Relaxed structures from a DFT study of the aqueous cleavage of the B-O bond of B(OH)2-OSi(OH)3 (a cluster model of borosilicate glass) by HCl; 3 further explicit waters, its parts already together

They can include metastable forms and fragments. Learned potentials proposed many of the starting structures.

The reactants' complex (1 B, 1 Cl, 12 H, 9 O and 1 Si atoms, singlet), relaxed in B3LYP-D4 in a continuum of water:
24
pbc="F F F"
O -2.337 2.708 0.388
Si -1.293 1.683 -0.328
O -2.03 0.267 -0.754
O -0.729 2.52 -1.596
O -0.15 1.178 0.692
B 1.111 0.874 1.122
O 1.205 0.415 2.421
O 2.235 0.979 0.365
Cl 1.758 1.135 -2.698
O -0.793 -1.99 -0.253
O -0.341 -1.947 2.265
O 1.358 -1.779 -1.597
H -2.882 2.39 1.124
H -2.758 0.271 -1.395
H 0.056 2.132 -2.061
H 0.216 -1.161 2.459
H 2.083 1.162 -0.593
H 2.115 0.21 2.686
H -1.326 -1.16 -0.45
H 0.088 -1.912 -0.792
H -0.58 -1.992 0.756
H 0.168 -2.711 2.579
H 1.458 -0.877 -1.991
H 1.367 -2.391 -2.349

The products' complex (1 B, 1 Cl, 12 H, 9 O and 1 Si atoms, singlet), relaxed in B3LYP-D4 in a continuum of water:
24
pbc="F F F"
O -0.433 -0.438 -1.561
Si -0.723 1.185 -1.691
O -1.567 1.579 -3.035
O 0.703 1.937 -1.93
O -1.545 1.674 -0.372
B -1.008 -1.254 1.656
O 0.362 -1.757 1.724
O -1.041 0.175 1.785
Cl -1.987 -2.07 3.209
O 1.747 -1.102 -0.265
O -1.665 -1.687 0.444
O 2.695 1.327 -0.062
H -0.986 -0.944 -0.895
H -2.504 1.338 -3.081
H 1.425 1.791 -1.278
H 0.398 -2.721 1.824
H -0.547 0.506 2.548
H -1.372 1.178 0.474
H 1.005 -0.887 -0.916
H 1.224 -1.38 0.607
H 2.203 -0.216 -0.094
H -2.609 -1.472 0.445
H 2.61 1.766 0.802
H 3.615 1.472 -0.339

An intermediate (1 B, 1 Cl, 12 H, 9 O and 1 Si atoms, singlet), relaxed in B3LYP-D4 in a continuum of water:
24
pbc="F F F"
O 0.313 -1.764 -1.107
Si -0.251 -1.784 0.421
O -1.834 -1.313 0.29
O -0.177 -3.301 1.039
O 0.593 -0.879 1.441
B 0.992 0.468 1.705
O -0.025 1.48 1.42
O 2.22 0.782 1.02
Cl 1.329 0.574 3.688
O -0.393 1.938 -1.05
O -2.491 0.578 -1.565
O 1.716 0.521 -1.604
H 0.848 -0.988 -1.4
H -2.388 -1.311 1.086
H -0.684 -4.003 0.605
H -0.85 1.326 1.902
H 2.528 1.677 1.222
H -0.284 1.796 -0.026
H 0.406 1.458 -1.442
H -1.237 1.411 -1.326
H -2.352 -0.172 -0.936
H -2.502 0.18 -2.449
H 2.427 0.684 -2.243
H 2.095 0.642 -0.69

An intermediate (1 B, 1 Cl, 12 H, 9 O and 1 Si atoms, singlet), relaxed in B3LYP-D4 in a continuum of water:
24
pbc="F F F"
O -1.373 1.808 -0.911
Si 0.192 1.576 -0.556
O 1.06 0.863 -1.725
O 0.79 3.035 -0.187
O 0.182 0.555 0.799
B 1.414 -0.14 1.403
O 1.383 -1.482 0.923
O 2.596 0.571 1.08
Cl 1.094 -0.074 3.338
O -2.315 -0.778 -1.244
O -1.968 -0.49 1.419
O 0.26 -1.725 -1.554
H -1.881 0.993 -1.14
H 0.875 -0.1 -1.862
H 1.736 3.13 -0.002
H 2.171 -1.983 1.175
H 2.727 1.362 1.62
H -2.592 0.134 1.824
H -1.494 -1.277 -1.471
H -3.021 -1.13 -1.805
H -2.33 -0.697 0.52
H -0.763 0.135 1.115
H 0.575 -2.465 -2.094
H 0.685 -1.823 -0.665

A reactant or product on its own (1 B, 1 Cl, 2 H and 2 O atoms, singlet), relaxed in B3LYP-D4 in a continuum of water:
6
pbc="F F F"
O 0.991 -0.443 0.875
B 0.137 0.196 0.045
O -0.903 -0.432 -0.551
Cl 0.449 1.947 -0.237
H 0.783 -1.384 0.996
H -1.456 0.116 -1.128
